Relaxed structures: Im-3m Ta(110) on C2/m Lu2Si2O7(110)

10 cells of Ta(110) on 3 of Lu2Si2O7(110), with [001] along [1-12]; the film is strained by +2.8% and −2.4% in the plane and −0.4% along its normal. The learned potential PET-MAD placed the film on the substrate, for up to three pairs of terminations. DFT then relaxed up to 6 Å on each side of the interface, with the rest of the substrate held and the rest of the film rigid, and the same atoms of each slab alone.

The interface (Lu24O84Si24Ta50), relaxed in r2SCAN+rVV10:
182
Lattice="3.995 5.4596 0 -10.1031 5.4596 0 0 0 44.8" pbc="T T F"
O -0.392 2.679 6.675
O -5.796 8.139 6.675
O -1.096 8.139 6.675
O -7.346 5.825 6.93
O -2.647 5.825 6.93
O 2.053 5.825 6.93
Lu -3.597 3.997 7.331
Lu 1.102 3.997 7.331
Lu -4.301 9.456 7.331
Si -1.235 1.651 7.589
Si -6.639 7.111 7.589
Si -1.94 7.111 7.589
O -2.353 2.632 8.35
O -7.756 8.091 8.35
O -3.057 8.091 8.35
O -0.278 1.124 8.839
O -5.681 6.584 8.839
O -0.982 6.584 8.839
O -4.287 4.348 9.281
O 0.413 4.348 9.281
O -4.991 9.807 9.281
Si -9.863 5.544 9.973
Si -5.164 5.544 9.973
Si -0.464 5.544 9.973
Lu -2.841 2.991 10.44
Lu 1.858 2.991 10.44
Lu -3.546 8.451 10.44
O -6.406 4.867 10.766
O -1.707 4.867 10.766
O 2.993 4.867 10.766
O -8.955 6.459 10.969
O -4.256 6.459 10.969
O 0.444 6.459 10.969
O -1.418 2.264 12.05
O -3.983 3.923 12.069
O 0.716 3.923 12.069
O -6.822 7.723 12.05
O -2.123 7.723 12.05
O -4.687 9.383 12.069
Lu -7.517 5.715 12.487
Lu -2.817 5.715 12.487
Lu 1.882 5.715 12.487
Si -5.191 3.274 12.935
Si -0.491 3.274 12.935
Si -5.895 8.733 12.935
O -6.118 4.406 13.657
O -1.418 4.406 13.657
O -6.822 9.866 13.657
O 0.237 2.402 14.097
O -5.167 7.862 14.097
O -0.468 7.862 14.097
O -8.211 5.858 14.537
O -3.512 5.858 14.537
O 1.187 5.858 14.537
Si 0.964 1.531 15.259
Si -4.439 6.991 15.259
Si 0.26 6.991 15.259
Lu -6.812 4.549 15.707
Lu -2.113 4.549 15.707
Lu 2.586 4.549 15.707
O -0.243 0.881 16.125
O -2.808 2.541 16.144
O -5.647 6.341 16.125
O -0.948 6.341 16.125
O -8.211 8.001 16.144
O -3.512 8.001 16.144
O -5.413 3.792 17.291
O -0.714 3.792 17.291
O -7.978 5.452 17.311
O -3.279 5.452 17.311
O 1.421 5.452 17.311
O -6.118 9.252 17.291
Lu -1.409 1.784 17.728
Lu -6.812 7.244 17.728
Lu -2.113 7.244 17.728
Si -4.486 4.802 18.177
Si 0.213 4.802 18.177
Si -5.191 10.262 18.177
O -0.01 0.475 18.898
O -5.413 5.935 18.898
O -0.714 5.935 18.898
O -3.758 3.931 19.338
O 0.941 3.931 19.338
O -4.463 9.391 19.338
O -2.103 1.927 19.778
O -7.507 7.387 19.778
O -2.808 7.387 19.778
Si -3.031 3.06 20.5
Si 1.669 3.06 20.5
Si -3.735 8.519 20.5
Lu -0.704 0.618 20.949
Lu -6.108 6.078 20.949
Lu -1.409 6.078 20.949
O -4.238 2.41 21.366
O 0.461 2.41 21.366
O -6.803 4.07 21.385
O -2.103 4.07 21.385
O 2.596 4.07 21.385
O -4.942 7.87 21.366
O -9.351 5.373 22.316
O -4.716 5.316 22.475
O 0.005 5.321 22.602
O -7.213 6.981 22.614
O -2.578 6.959 22.641
O -1.819 1.445 22.698
Lu -6.029 8.829 22.863
Lu -5.431 3.339 23.003
Lu -0.682 3.297 22.988
Si -8.479 6.281 23.35
Si -3.819 6.272 23.452
Si 0.902 6.325 23.527
O -0.01 7.537 24.132
O 0.781 1.974 24.151
O -4.77 7.372 24.191
O -7.924 5.108 24.338
O -3.182 5.221 24.528
O -6.475 9.479 24.755
O 1.439 5.51 24.869
O -1.122 3.696 25.082
O -6.065 3.616 25.162
Si -7.291 4.551 25.73
Si 2.671 4.873 25.732
Si -2.266 4.656 25.751
Lu -5.871 7.76 26.037
Lu 0.262 2.503 26.237
Lu -0.72 7.766 26.17
O -6.833 5.889 26.542
O -0.508 0.523 26.583
O 2.168 3.549 26.6
O -1.622 5.892 26.568
O -4.361 9.156 26.611
O -3.228 3.734 26.664
Ta -6.913 6.121 28.716
Ta -4.827 8.849 28.747
Ta 0.298 0.611 28.808
Ta 2.365 3.305 28.779
Ta -3.235 3.405 28.757
Ta -1.289 6.027 28.754
Ta -6.002 3.327 29.149
Ta -4.119 6.146 29.07
Ta 1.456 6.125 29.051
Ta -0.44 3.312 29.187
Ta 1.385 1.962 31.193
Ta -7.928 4.744 31.18
Ta -2.27 4.729 31.223
Ta 3.389 4.705 31.18
Ta -5.929 7.48 31.169
Ta -0.285 7.454 31.195
Ta -1.463 1.959 31.269
Ta 0.567 4.722 31.265
Ta -5.093 4.758 31.258
Ta -3.114 7.463 31.253
Ta 0.371 0.629 33.53
Ta -6.091 3.359 33.53
Ta -3.271 3.359 33.53
Ta -0.451 3.359 33.53
Ta 2.368 3.359 33.53
Ta -6.913 6.089 33.53
Ta -4.093 6.089 33.53
Ta -1.273 6.089 33.53
Ta 1.546 6.089 33.53
Ta -4.915 8.819 33.53
Ta -1.45 1.994 35.885
Ta 1.37 1.994 35.885
Ta -7.911 4.724 35.885
Ta -5.092 4.724 35.885
Ta -2.272 4.724 35.885
Ta 0.547 4.724 35.885
Ta 3.367 4.724 35.885
Ta -5.914 7.454 35.885
Ta -3.094 7.454 35.885
Ta -0.275 7.454 35.885
Ta 0.372 0.628 38.074
Ta -6.089 3.357 38.074
Ta -3.27 3.357 38.074
Ta -0.45 3.357 38.074
Ta 2.37 3.357 38.074
Ta -6.911 6.087 38.074
Ta -4.092 6.087 38.074
Ta -1.272 6.087 38.074
Ta 1.548 6.087 38.074
Ta -4.914 8.817 38.074

The strained slab of Im-3m Ta(110) alone (Ta50), relaxed in r2SCAN+rVV10:
50
Lattice="3.995 5.4596 0 -10.1031 5.4596 0 0 0 22.4" pbc="T T F"
Ta 0.308 0.672 6.637
Ta -6.154 3.402 6.636
Ta -3.335 3.401 6.636
Ta -0.515 3.402 6.636
Ta 2.305 3.401 6.637
Ta -6.976 6.131 6.636
Ta -4.157 6.131 6.637
Ta -1.337 6.132 6.636
Ta 1.483 6.131 6.636
Ta -4.979 8.861 6.636
Ta -1.513 2.036 8.878
Ta 1.307 2.036 8.878
Ta -7.974 4.766 8.878
Ta -5.155 4.766 8.878
Ta -2.335 4.766 8.877
Ta 0.484 4.766 8.878
Ta 3.304 4.766 8.877
Ta -5.977 7.496 8.878
Ta -3.157 7.496 8.878
Ta -0.338 7.496 8.878
Ta 0.308 0.672 11.2
Ta -6.154 3.401 11.2
Ta -3.334 3.401 11.2
Ta -0.514 3.401 11.2
Ta 2.305 3.401 11.2
Ta -6.976 6.131 11.2
Ta -4.156 6.131 11.2
Ta -1.337 6.131 11.2
Ta 1.483 6.131 11.2
Ta -4.978 8.861 11.2
Ta -1.513 2.036 13.556
Ta 1.306 2.036 13.556
Ta -7.974 4.766 13.556
Ta -5.155 4.766 13.556
Ta -2.335 4.766 13.556
Ta 0.484 4.766 13.556
Ta 3.304 4.766 13.556
Ta -5.977 7.496 13.556
Ta -3.157 7.496 13.556
Ta -0.338 7.496 13.556
Ta 0.309 0.67 15.745
Ta -6.152 3.4 15.745
Ta -3.333 3.4 15.745
Ta -0.513 3.4 15.745
Ta 2.307 3.4 15.745
Ta -6.974 6.13 15.745
Ta -4.155 6.13 15.745
Ta -1.335 6.13 15.745
Ta 1.484 6.13 15.745
Ta -4.977 8.859 15.745
